Relaxed structures from a DFT study of the Al vacancy on Al-terminated P21/m AuAl(001)

They can include metastable forms and reference structures, such as a clean host or a free molecule. Learned potentials proposed many of the starting structures, and made any amorphous part.

A slab (Al83Au72), relaxed in r2SCAN with the first 60 atoms held:
155
Lattice="10.2602 -12.6613 0 10.2602 12.6613 0 0 0 25" pbc="T T F"
Al 7.695 -9.483 6.5
Al 11.115 -9.483 6.5
Al 4.275 -3.153 6.5
Al 7.695 -3.153 6.5
Al 11.115 -3.153 6.5
Al 14.535 -3.153 6.5
Al 17.955 -3.153 6.5
Al 4.275 3.178 6.5
Al 7.695 3.178 6.5
Al 11.115 3.178 6.5
Al 14.535 3.178 6.5
Al 11.115 9.508 6.5
Al 5.985 -6.123 7.404
Al 9.405 -6.123 7.404
Al 12.825 -6.123 7.404
Al 2.565 0.207 7.404
Al 5.985 0.207 7.404
Al 9.405 0.207 7.404
Al 12.825 0.207 7.404
Al 16.245 0.207 7.404
Al 19.665 0.207 7.404
Al 5.985 6.538 7.404
Al 9.405 6.538 7.404
Al 12.825 6.538 7.404
Au 9.405 -8.54 8.419
Au 12.825 -8.54 8.419
Au 2.565 -2.21 8.419
Au 5.985 -2.21 8.419
Au 9.405 -2.21 8.419
Au 12.825 -2.21 8.419
Au 16.245 -2.21 8.419
Au 5.985 4.121 8.419
Au 9.405 4.121 8.419
Au 12.825 4.121 8.419
Au 16.245 4.121 8.419
Au 9.405 10.452 8.419
Au 11.115 -10.944 8.666
Au 4.275 -4.614 8.666
Au 7.695 -4.614 8.666
Au 11.115 -4.614 8.666
Au 14.535 -4.614 8.666
Au 4.275 1.717 8.666
Au 7.695 1.717 8.666
Au 11.115 1.717 8.666
Au 14.535 1.717 8.666
Au 17.955 1.717 8.666
Au 7.695 8.048 8.666
Au 11.115 8.048 8.666
Al 7.695 -7.03 9.682
Al 11.115 -7.03 9.682
Al 14.535 -7.03 9.682
Al 0.855 -0.7 9.682
Al 4.275 -0.7 9.682
Al 7.695 -0.7 9.682
Al 11.115 -0.7 9.682
Al 14.535 -0.7 9.682
Al 17.955 -0.7 9.682
Al 7.695 5.631 9.682
Al 11.115 5.631 9.682
Al 14.535 5.631 9.682
Al 9.407 -10.016 10.604
Al 9.427 -3.794 10.587
Al 6 -3.691 10.604
Al 12.812 -3.738 10.6
Al 16.258 -3.736 10.6
Al 2.57 2.601 10.589
Al 5.979 2.597 10.589
Al 9.403 2.645 10.604
Al 12.856 2.58 10.585
Al 16.216 2.58 10.584
Al 9.383 8.864 10.587
Al 12.809 8.969 10.603
Au 9.397 -1.408 11.614
Au 9.412 11.251 11.61
Au 12.792 -7.71 11.692
Au 7.683 -5.329 11.718
Au 14.536 -5.321 11.699
Au 12.802 -1.382 11.713
Au 16.27 -1.383 11.718
Au 0.851 1.033 11.696
Au 4.272 0.991 11.723
Au 7.699 1.032 11.697
Au 11.114 1.022 11.684
Au 14.537 0.982 11.746
Au 17.957 1.021 11.684
Au 6.016 4.949 11.688
Au 12.844 4.937 11.669
Au 16.228 4.937 11.666
Au 11.128 7.33 11.72
Au 14.535 7.38 11.675
Au 9.408 -7.706 11.772
Au 11.142 -5.339 11.765
Au 2.561 -1.372 11.757
Au 5.987 -1.371 11.758
Au 9.402 4.954 11.772
Au 7.665 7.321 11.765
Al 14.535 -2.897 12.848
Al 4.274 3.357 12.775
Al 7.651 -9.298 12.881
Al 7.715 -2.975 12.871
Al 11.081 -2.969 12.852
Al 17.991 -2.972 12.854
Al 4.273 -2.928 12.948
Al 14.537 3.348 12.871
Al 11.16 3.364 12.883
Al 11.092 9.685 12.869
Al 11.11 -9.28 12.955
Al 7.697 3.38 12.951
Al 9.416 0.315 13.637
Al 19.658 0.31 13.634
Al 5.895 -5.986 13.685
Al 12.921 6.671 13.689
Al 9.341 -5.934 13.798
Al 12.718 0.334 13.765
Al 16.358 0.335 13.77
Al 2.415 0.384 13.79
Al 6.124 0.388 13.789
Al 9.46 6.726 13.797
Al 13.078 -6.123 13.857
Al 5.727 6.527 13.855
Au 12.972 -8.568 14.754
Au 11.27 -4.651 14.846
Au 9.421 -2.275 14.809
Au 5.836 4.085 14.756
Au 12.895 4.122 14.846
Au 16.186 4.119 14.843
Au 7.53 8.006 14.847
Au 9.39 10.38 14.81
Au 9.275 -8.458 14.87
Au 14.542 -4.3 14.89
Au 2.444 -2.12 14.886
Au 6.096 -2.117 14.884
Au 12.653 -2.129 14.881
Au 16.425 -2.125 14.885
Au 4.267 1.723 14.857
Au 14.536 1.693 14.89
Au 9.527 4.195 14.868
Au 10.95 -10.852 15.03
Au 7.568 -4.555 14.968
Au 4.275 -4.484 15.013
Au 7.853 1.807 15.026
Au 11.047 1.792 14.983
Au 18.032 1.791 14.983
Au 11.241 8.098 14.962
Al 11.172 -7.075 15.646
Al 7.633 5.582 15.649
Al 4.27 -0.651 15.706
Al 14.537 -0.725 15.704
Al 11.265 5.741 15.845
Al 7.538 -6.911 15.854
Al 0.677 -0.588 15.895
Al 7.866 -0.59 15.889
Al 10.936 -0.56 15.906
Al 18.145 -0.559 15.909
Al 14.543 5.765 15.878

A slab (Al83Au72), relaxed in r2SCAN with the first 60 atoms held:
155
Lattice="10.2602 -12.6613 0 10.2602 12.6613 0 0 0 25" pbc="T T F"
Al 7.695 -9.483 6.5
Al 11.115 -9.483 6.5
Al 4.275 -3.153 6.5
Al 7.695 -3.153 6.5
Al 11.115 -3.153 6.5
Al 14.535 -3.153 6.5
Al 17.955 -3.153 6.5
Al 4.275 3.178 6.5
Al 7.695 3.178 6.5
Al 11.115 3.178 6.5
Al 14.535 3.178 6.5
Al 11.115 9.508 6.5
Al 5.985 -6.123 7.404
Al 9.405 -6.123 7.404
Al 12.825 -6.123 7.404
Al 2.565 0.207 7.404
Al 5.985 0.207 7.404
Al 9.405 0.207 7.404
Al 12.825 0.207 7.404
Al 16.245 0.207 7.404
Al 19.665 0.207 7.404
Al 5.985 6.538 7.404
Al 9.405 6.538 7.404
Al 12.825 6.538 7.404
Au 9.405 -8.54 8.419
Au 12.825 -8.54 8.419
Au 2.565 -2.21 8.419
Au 5.985 -2.21 8.419
Au 9.405 -2.21 8.419
Au 12.825 -2.21 8.419
Au 16.245 -2.21 8.419
Au 5.985 4.121 8.419
Au 9.405 4.121 8.419
Au 12.825 4.121 8.419
Au 16.245 4.121 8.419
Au 9.405 10.452 8.419
Au 11.115 -10.944 8.666
Au 4.275 -4.614 8.666
Au 7.695 -4.614 8.666
Au 11.115 -4.614 8.666
Au 14.535 -4.614 8.666
Au 4.275 1.717 8.666
Au 7.695 1.717 8.666
Au 11.115 1.717 8.666
Au 14.535 1.717 8.666
Au 17.955 1.717 8.666
Au 7.695 8.048 8.666
Au 11.115 8.048 8.666
Al 7.695 -7.03 9.682
Al 11.115 -7.03 9.682
Al 14.535 -7.03 9.682
Al 0.855 -0.7 9.682
Al 4.275 -0.7 9.682
Al 7.695 -0.7 9.682
Al 11.115 -0.7 9.682
Al 14.535 -0.7 9.682
Al 17.955 -0.7 9.682
Al 7.695 5.631 9.682
Al 11.115 5.631 9.682
Al 14.535 5.631 9.682
Al 9.41 -10.043 10.595
Al 5.992 -3.775 10.595
Al 9.424 -3.794 10.588
Al 12.782 -3.733 10.622
Al 16.249 -3.708 10.559
Al 16.238 2.498 10.598
Al 2.573 2.63 10.597
Al 5.994 2.637 10.552
Al 9.402 2.64 10.601
Al 12.79 2.618 10.6
Al 12.8 8.876 10.585
Al 9.435 8.958 10.616
Au 2.616 -1.421 11.611
Au 9.382 -1.424 11.617
Au 16.265 -1.324 11.642
Au 16.234 4.882 11.597
Au 9.412 -7.723 11.747
Au 7.708 -5.355 11.736
Au 14.579 -5.312 11.728
Au 5.98 -1.425 11.671
Au 0.867 1.027 11.708
Au 4.319 1.015 11.686
Au 7.668 1.003 11.674
Au 11.079 1.039 11.733
Au 14.458 0.979 11.702
Au 18.01 1.003 11.718
Au 9.369 4.975 11.748
Au 14.515 7.321 11.717
Au 7.663 7.373 11.726
Au 12.847 -7.688 11.763
Au 11.114 -5.347 11.763
Au 12.689 -1.379 11.835
Au 12.785 4.943 11.758
Au 6.005 4.95 11.768
Au 11.095 7.331 11.768
Au 9.484 11.31 11.842
Al 14.513 -2.862 12.722
Al 17.993 -2.899 12.784
Al 7.661 3.329 12.826
Al 14.518 3.325 12.836
Al 4.308 3.353 12.801
Al 7.674 -9.3 12.87
Al 11.16 -9.282 12.892
Al 4.323 -2.99 12.918
Al 7.666 -2.996 12.88
Al 11.004 -3.002 12.935
Al 11.197 9.7 12.882
Al 11.056 3.404 12.956
Al 5.943 -6.156 13.635
Al 2.666 0.304 13.615
Al 6.033 0.187 13.725
Al 9.275 0.33 13.656
Al 16.221 0.339 13.708
Al 9.431 -6.057 13.835
Al 12.895 6.686 13.803
Al 13.335 -6.111 13.927
Al 16.209 -4.968 13.88
Al 12.39 0.334 13.918
Al 9.082 6.628 13.859
Al 20.119 0.489 13.96
Au 16.251 -2.177 14.678
Au 11.337 -4.774 14.845
Au 2.639 -2.291 14.803
Au 9.27 -2.282 14.809
Au 14.375 1.606 14.824
Au 18.047 1.662 14.826
Au 16.159 3.943 14.832
Au 9.111 4.197 14.849
Au 9.431 -8.621 14.853
Au 7.594 -4.703 14.912
Au 12.903 4.09 14.864
Au 11.009 7.995 14.861
Au 13.497 -8.411 14.988
Au 4.429 -4.615 14.995
Au 14.068 -3.925 14.981
Au 6.067 -2.219 14.969
Au 4.399 1.706 14.956
Au 7.548 1.828 14.976
Au 11.544 -10.631 15.104
Au 10.834 1.935 15.094
Au 8.187 8.711 15.07
Au 10.058 10.79 15.141
Au 12.111 -1.956 15.231
Al 5.904 3.88 15.157
Au 7.004 6.074 15.401
Al 18.134 -0.796 15.542
Al 11.373 -7.245 15.588
Al 14.321 -0.863 15.57
Al 11.044 5.553 15.626
Al 7.596 -7.106 15.769
Al 4.306 -0.665 15.89
Al 14.628 5.67 15.889
Al 7.696 -0.549 15.96
Al 1.558 -0.296 16.133
Al 10.411 -0.321 16.166

A slab (Al83Au72), relaxed in r2SCAN with the first 60 atoms held:
155
Lattice="10.2602 -12.6613 0 10.2602 12.6613 0 0 0 25" pbc="T T F"
Al 7.695 -9.483 6.5
Al 11.115 -9.483 6.5
Al 4.275 -3.153 6.5
Al 7.695 -3.153 6.5
Al 11.115 -3.153 6.5
Al 14.535 -3.153 6.5
Al 17.955 -3.153 6.5
Al 4.275 3.178 6.5
Al 7.695 3.178 6.5
Al 11.115 3.178 6.5
Al 14.535 3.178 6.5
Al 11.115 9.508 6.5
Al 5.985 -6.123 7.404
Al 9.405 -6.123 7.404
Al 12.825 -6.123 7.404
Al 2.565 0.207 7.404
Al 5.985 0.207 7.404
Al 9.405 0.207 7.404
Al 12.825 0.207 7.404
Al 16.245 0.207 7.404
Al 19.665 0.207 7.404
Al 5.985 6.538 7.404
Al 9.405 6.538 7.404
Al 12.825 6.538 7.404
Au 9.405 -8.54 8.419
Au 12.825 -8.54 8.419
Au 2.565 -2.21 8.419
Au 5.985 -2.21 8.419
Au 9.405 -2.21 8.419
Au 12.825 -2.21 8.419
Au 16.245 -2.21 8.419
Au 5.985 4.121 8.419
Au 9.405 4.121 8.419
Au 12.825 4.121 8.419
Au 16.245 4.121 8.419
Au 9.405 10.452 8.419
Au 11.115 -10.944 8.666
Au 4.275 -4.614 8.666
Au 7.695 -4.614 8.666
Au 11.115 -4.614 8.666
Au 14.535 -4.614 8.666
Au 4.275 1.717 8.666
Au 7.695 1.717 8.666
Au 11.115 1.717 8.666
Au 14.535 1.717 8.666
Au 17.955 1.717 8.666
Au 7.695 8.048 8.666
Au 11.115 8.048 8.666
Al 7.695 -7.03 9.682
Al 11.115 -7.03 9.682
Al 14.535 -7.03 9.682
Al 0.855 -0.7 9.682
Al 4.275 -0.7 9.682
Al 7.695 -0.7 9.682
Al 11.115 -0.7 9.682
Al 14.535 -0.7 9.682
Al 17.955 -0.7 9.682
Al 7.695 5.631 9.682
Al 11.115 5.631 9.682
Al 14.535 5.631 9.682
Al 9.427 -10.021 10.571
Al 9.444 -3.827 10.578
Al 12.829 -3.779 10.597
Al 16.245 -3.838 10.585
Al 5.985 -3.743 10.611
Al 2.51 2.547 10.616
Al 5.985 2.532 10.59
Al 9.46 2.547 10.616
Al 16.245 2.493 10.589
Al 12.803 2.641 10.571
Al 12.786 8.834 10.578
Al 9.401 8.882 10.597
Au 2.551 -1.464 11.541
Au 9.419 -1.465 11.541
Au 16.245 -1.395 11.648
Au 16.245 4.897 11.557
Au 9.433 -7.686 11.747
Au 7.719 -5.331 11.742
Au 11.141 -5.347 11.748
Au 5.985 -1.385 11.734
Au 12.862 -1.432 11.718
Au 4.247 0.963 11.726
Au 7.724 0.963 11.726
Au 14.451 1 11.683
Au 18.039 0.999 11.683
Au 5.986 4.87 11.722
Au 12.799 4.976 11.748
Au 11.089 7.315 11.748
Au 14.512 7.331 11.742
Au 9.368 11.229 11.718
Au 10.972 -11.669 11.847
Au 12.838 -7.744 11.751
Au 14.506 -5.386 11.774
Au 11.259 0.993 11.848
Au 9.392 4.918 11.751
Au 7.724 7.276 11.775
Al 7.692 -9.282 12.799
Al 14.562 -3.025 12.773
Al 17.928 -3.025 12.774
Al 4.263 3.32 12.815
Al 7.708 3.319 12.816
Al 14.539 3.38 12.799
Al 11.154 -9.279 12.861
Al 4.279 -2.963 12.872
Al 7.691 -2.964 12.873
Al 11.162 -2.936 12.878
Al 11.076 3.383 12.86
Al 11.069 9.725 12.877
Al 5.987 -6.163 13.596
Al 2.309 -0.083 13.631
Al 9.66 -0.081 13.631
Al 16.246 0.559 13.567
Al 5.986 0.294 13.821
Al 9.427 -5.879 13.872
Al 12.802 6.783 13.873
Al 13.921 -5.688 14.312
Al 8.307 6.973 14.312
Al 10.071 -11.435 14.396
Al 12.159 1.229 14.398
Au 11.517 -4.73 14.726
Au 16.245 -1.796 14.652
Au 10.712 7.932 14.727
Au 9.4 -8.391 14.756
Au 2.573 -2.629 14.844
Au 9.396 -2.628 14.845
Au 4.005 1.54 14.817
Au 7.965 1.541 14.819
Au 16.247 4.085 14.787
Au 12.829 4.27 14.754
Au 5.985 -2.165 14.894
Au 14.532 1.869 14.903
Au 17.959 1.869 14.903
Au 5.984 6.003 14.94
Au 4.49 -4.629 14.963
Au 7.48 -4.629 14.966
Au 11.717 -1.185 15.098
Au 3.671 4.496 15.089
Au 8.298 4.496 15.09
Au 10.512 11.476 15.097
Al 16.244 -4.238 15.248
Au 13.765 -3.193 15.169
Al 5.984 3.267 15.18
Au 8.464 9.468 15.17
Al 11.592 -7.196 15.281
Al 14.145 -0.576 15.34
Al 18.345 -0.576 15.341
Al 10.637 5.466 15.281
Au 11.751 -9.852 15.401
Au 10.479 2.811 15.403
Al 7.607 -6.975 15.831
Al 14.622 5.685 15.828
Al 4.132 -0.843 15.881
Al 7.838 -0.842 15.881
Al 1.897 0.461 16.323
Al 10.073 0.462 16.324

A slab (Al83Au72), relaxed in r2SCAN with the first 60 atoms held:
155
Lattice="10.2602 -12.6613 0 10.2602 12.6613 0 0 0 25" pbc="T T F"
Al 7.695 -9.483 6.5
Al 11.115 -9.483 6.5
Al 4.275 -3.153 6.5
Al 7.695 -3.153 6.5
Al 11.115 -3.153 6.5
Al 14.535 -3.153 6.5
Al 17.955 -3.153 6.5
Al 4.275 3.178 6.5
Al 7.695 3.178 6.5
Al 11.115 3.178 6.5
Al 14.535 3.178 6.5
Al 11.115 9.508 6.5
Al 5.985 -6.123 7.404
Al 9.405 -6.123 7.404
Al 12.825 -6.123 7.404
Al 2.565 0.207 7.404
Al 5.985 0.207 7.404
Al 9.405 0.207 7.404
Al 12.825 0.207 7.404
Al 16.245 0.207 7.404
Al 19.665 0.207 7.404
Al 5.985 6.538 7.404
Al 9.405 6.538 7.404
Al 12.825 6.538 7.404
Au 9.405 -8.54 8.419
Au 12.825 -8.54 8.419
Au 2.565 -2.21 8.419
Au 5.985 -2.21 8.419
Au 9.405 -2.21 8.419
Au 12.825 -2.21 8.419
Au 16.245 -2.21 8.419
Au 5.985 4.121 8.419
Au 9.405 4.121 8.419
Au 12.825 4.121 8.419
Au 16.245 4.121 8.419
Au 9.405 10.452 8.419
Au 11.115 -10.944 8.666
Au 4.275 -4.614 8.666
Au 7.695 -4.614 8.666
Au 11.115 -4.614 8.666
Au 14.535 -4.614 8.666
Au 4.275 1.717 8.666
Au 7.695 1.717 8.666
Au 11.115 1.717 8.666
Au 14.535 1.717 8.666
Au 17.955 1.717 8.666
Au 7.695 8.048 8.666
Au 11.115 8.048 8.666
Al 7.695 -7.03 9.682
Al 11.115 -7.03 9.682
Al 14.535 -7.03 9.682
Al 0.855 -0.7 9.682
Al 4.275 -0.7 9.682
Al 7.695 -0.7 9.682
Al 11.115 -0.7 9.682
Al 14.535 -0.7 9.682
Al 17.955 -0.7 9.682
Al 7.695 5.631 9.682
Al 11.115 5.631 9.682
Al 14.535 5.631 9.682
Al 9.412 -10.023 10.616
Al 6.013 -3.77 10.608
Al 12.789 -3.799 10.604
Al 9.419 -3.666 10.607
Al 16.22 -3.694 10.584
Al 2.553 2.627 10.584
Al 5.981 2.569 10.587
Al 12.846 2.573 10.594
Al 16.239 2.561 10.564
Al 9.413 2.731 10.62
Al 9.4 8.828 10.598
Al 12.831 9.014 10.583
Au 6.016 -1.41 11.642
Au 12.778 -1.408 11.622
Au 16.253 4.928 11.603
Au 9.418 11.227 11.583
Au 12.776 -7.686 11.707
Au 7.759 -5.317 11.731
Au 14.553 -5.328 11.702
Au 0.874 1.035 11.71
Au 4.241 0.993 11.711
Au 7.739 1.046 11.702
Au 11.081 1.042 11.696
Au 14.562 0.977 11.73
Au 17.954 1.004 11.7
Au 6.005 4.927 11.653
Au 12.844 4.918 11.696
Au 7.583 7.324 11.717
Au 11.225 7.33 11.692
Au 14.483 7.367 11.68
Au 9.408 -7.716 11.803
Au 11.047 -5.32 11.753
Au 2.555 -1.36 11.796
Au 16.271 -1.383 11.761
Au 9.388 -1.343 11.843
Au 9.421 5.009 11.925
Al 14.501 -2.904 12.84
Al 4.258 3.358 12.781
Al 7.655 -9.313 12.872
Al 7.723 -2.981 12.927
Al 11.078 -2.975 12.881
Al 17.981 -2.986 12.857
Al 4.288 -2.936 12.919
Al 14.567 3.34 12.853
Al 7.675 3.37 12.936
Al 11.19 3.363 12.941
Al 11.117 9.673 12.871
Al 11.11 -9.277 12.972
Al 5.909 -6.037 13.593
Al 6.029 0.234 13.646
Al 12.787 0.229 13.645
Al 19.68 0.26 13.602
Al 9.431 7.207 13.609
Al 2.447 0.427 13.845
Al 16.342 0.355 13.818
Al 9.417 1.071 13.788
Al 5.792 6.567 13.815
Al 13.007 6.61 13.78
Al 13.219 -6.266 13.911
Al 9.328 -5.903 13.9
Au 5.869 4.165 14.716
Au 12.989 -8.684 14.812
Au 11.42 -4.754 14.81
Au 12.694 -2.165 14.834
Au 6.043 -2.148 14.839
Au 16.206 4.017 14.812
Au 9.415 10.321 14.772
Au 9.236 -8.439 14.889
Au 14.564 -4.316 14.894
Au 2.46 -2.118 14.901
Au 16.414 -2.104 14.903
Au 4.372 1.71 14.877
Au 14.47 1.682 14.898
Au 9.441 3.759 14.892
Au 12.977 4.211 14.89
Au 10.911 -10.866 15.04
Au 7.45 -4.601 15.01
Au 4.349 -4.485 15.016
Au 9.48 -2.603 14.977
Au 18.091 1.754 14.979
Au 7.467 8.048 14.958
Au 11.351 8.059 15.001
Au 11.492 1.788 15.138
Au 7.362 1.757 15.153
Al 7.857 5.581 15.46
Al 11.202 -7.152 15.631
Al 7.965 -0.685 15.593
Al 10.984 5.61 15.569
Al 14.523 -0.716 15.738
Al 10.864 -0.614 15.652
Al 4.274 -0.644 15.758
Al 7.45 -6.941 15.891
Al 0.665 -0.613 15.894
Al 18.194 -0.598 15.9
Al 14.733 5.783 15.918
